Relaxed structures from a DFT study of gaseous V(NH2)2; name: diamidovanadium

They can include metastable forms and fragments. An ion may have rearranged or come apart. Learned potentials proposed many of the starting structures.

The neutral form of V(NH2)2 (4 H, 2 N and 1 V atoms, quartet), relaxed in ωB97X-D3(BJ):
7
pbc="F F F"
V 0.487 0.218 -0.431
N -0.313 1.702 0.444
H 0.197 2.498 0.81
H -1.27 1.782 0.757
N 0.373 -1.676 -0.496
H 0.375 -2.223 -1.35
H 0.151 -2.302 0.266

The cation of V(NH2)2 (4 H, 2 N and 1 V atoms, charge +1, triplet), relaxed in ωB97X-D3(BJ):
7
pbc="F F F"
V 0.898 0.305 -0.554
N -0.139 1.377 0.447
H -0.167 2.391 0.353
H -0.812 1.089 1.15
N 0.228 -1.36 -0.465
H 0.436 -2.093 -1.141
H -0.444 -1.709 0.21

The anion of V(NH2)2 (4 H, 2 N and 1 V atoms, charge -1, quintet), relaxed in ωB97X-D3(BJ):
7
pbc="F F F"
V 0.498 0.201 -0.38
N -0.336 1.803 0.445
H -0.105 2.203 1.348
H -1.125 2.326 0.079
N 0.397 -1.779 -0.492
H -0.178 -2.315 -1.132
H 0.849 -2.439 0.131
